Relaxed point defects in InBO3 (R-3c)

Each is one defect in a periodic cell, named by the atoms that it adds and removes. Nearby atoms may have rearranged, and its site needn't be the most stable one. Unless it was free, the lattice is the bulk crystal's, which may come from another functional.

One In vacancy (B22In21O66, net moment 3 μB), relaxed in r2SCAN:
109
Lattice="-2.4204 -1.3974 10.3423 -9.6816 2.7948 -5.1712 4.8408 -8.3845 -15.5135" pbc="T T T"
O -0.682 -6.778 -16.809
B -4.841 -5.588 -16.792
O -3.465 -5.592 -16.778
O -5.526 -4.394 -16.776
O 1.042 -6.956 -14.259
B -2.409 -6.987 -14.223
B 2.428 -6.968 -14.204
O -1.721 -5.794 -14.224
O -4.153 -3.98 -14.212
O -6.225 -2.797 -14.214
O 3.05 -8.158 -14.11
In -4.854 -5.588 -12.942
In -0.007 -5.588 -12.92
B -7.245 -4.191 -11.653
O 1.36 -8.383 -11.63
O -0.704 -7.193 -11.639
O -3.105 -5.39 -11.642
O 1.728 -5.383 -11.639
O -5.871 -4.192 -11.639
B -2.422 -4.196 -11.635
O -1.045 -4.191 -11.63
O -3.109 -3.004 -11.638
In -2.424 -6.986 -10.336
In 2.411 -6.992 -10.344
In -4.842 -2.8 -10.342
O 3.109 -8.593 -9.07
O 0.674 -6.772 -9.071
O -1.384 -5.577 -9.054
B -0.007 -5.582 -9.057
O -4.122 -4.407 -9.08
O -4.144 -6.791 -9.041
B -4.828 -5.6 -9.027
O 0.683 -4.389 -9.044
O -6.56 -2.59 -9.035
B -7.254 -1.401 -9.044
O -6.169 -5.543 -8.931
In 0.005 -8.396 -7.772
In 2.42 -4.192 -7.757
In -7.269 -4.199 -7.736
In -2.411 -4.184 -7.746
O 1.718 -8.119 -6.581
B -2.415 -6.982 -6.469
O -1.039 -6.976 -6.477
O -3.108 -5.791 -6.467
O -0.677 -3.991 -6.466
O -8.313 -2.79 -6.463
B -4.84 -2.787 -6.455
O -3.463 -2.786 -6.469
B 0.007 -2.796 -6.468
O -5.526 -1.592 -6.459
O -7.957 0.191 -6.472
O 1.757 -5.776 -6.426
O -5.529 -3.972 -6.438
In -4.844 -5.59 -5.171
In 0 -5.593 -5.168
In -7.262 -1.394 -5.174
In -2.417 -1.397 -5.171
O 0.696 -7.178 -3.87
O -1.735 -5.395 -3.883
B -7.268 -4.191 -3.874
O -3.799 -4.201 -3.874
B -2.421 -4.201 -3.887
O 1.051 -4.197 -3.879
O -6.585 -2.996 -3.876
O -1.733 -3.015 -3.905
O -9.019 -1.211 -3.916
O -4.154 -1.196 -3.875
O -6.222 -0.011 -3.866
B -4.846 -0.005 -3.873
O -8.98 1.132 -3.761
In -4.85 -2.804 -2.596
In 0.008 -2.788 -2.606
In -7.266 1.409 -2.57
O -1.092 -1.444 -1.412
B -0.007 -5.586 -1.298
O -0.701 -4.398 -1.307
O -7.944 -2.598 -1.298
O -3.14 -2.58 -1.262
B -7.254 -1.405 -1.285
O -5.877 -1.41 -1.288
B -2.434 -1.387 -1.316
O -7.935 -0.215 -1.271
O -3.117 -0.196 -1.302
O -10.37 1.605 -1.273
In -2.42 -4.187 0
In -9.673 0.005 0.001
In -4.837 -0.002 -0.006
O -4.152 -3.983 1.295
O -6.216 -2.796 1.288
B -4.839 -2.791 1.293
O -1.39 -2.795 1.297
B -0.016 -2.797 1.311
O -8.989 -1.604 1.296
O -4.156 -1.597 1.3
O -6.558 0.206 1.297
O -8.621 1.396 1.287
In -7.254 -1.399 2.578
In -2.407 -1.399 2.6
O -10.312 1.171 3.768
O -1.037 -4.19 3.872
O -3.108 -3.007 3.869
O -5.54 -1.193 3.881
B -9.689 -0.019 3.861
O -8.304 -0.031 3.916
B -4.852 0 3.881
O -1.735 -2.593 6.434
O -3.797 -1.395 6.436
B -2.42 -1.399 6.45
O -6.579 -0.209 6.466
